Relaxed surfaces of AlTi2OBa (P4/nmm)

Miller indices refer to the conventional cell with roughly a = 4.0 Å, c = 12.2 Å. A slab's termination, or an adsorbate's site, needn't be the most stable one. Unless it was free, the lattice is the bulk crystal's, which may come from another functional.

A (001) slab (4 Al, 4 Ba, 4 O and 8 Ti atoms), relaxed in r2SCAN with the first 12 atoms held:
20
Lattice="3.9502 0 0 0 3.9502 0 0 0 36.9106" pbc="T T F"
Al 2.963 0.988 12.528
Al 0.988 2.963 12.528
Ti 2.963 2.963 14.409
Ti 0.988 0.988 15.016
O 0.988 0.988 16.947
Ba 2.963 2.963 17.155
Ba 0.988 0.988 19.755
O 2.963 2.963 19.964
Ti 2.963 2.963 21.894
Ti 0.988 0.988 22.502
Al 2.963 0.988 24.383
Al 0.988 2.963 24.383
Ba 0.988 0.988 7.59
O 2.963 2.963 8.067
Ti 2.963 2.963 9.939
Ti 0.988 0.988 10.63
Ti 2.963 2.963 26.28
Ti 0.988 0.988 26.972
O 0.988 0.988 28.843
Ba 2.963 2.963 29.32
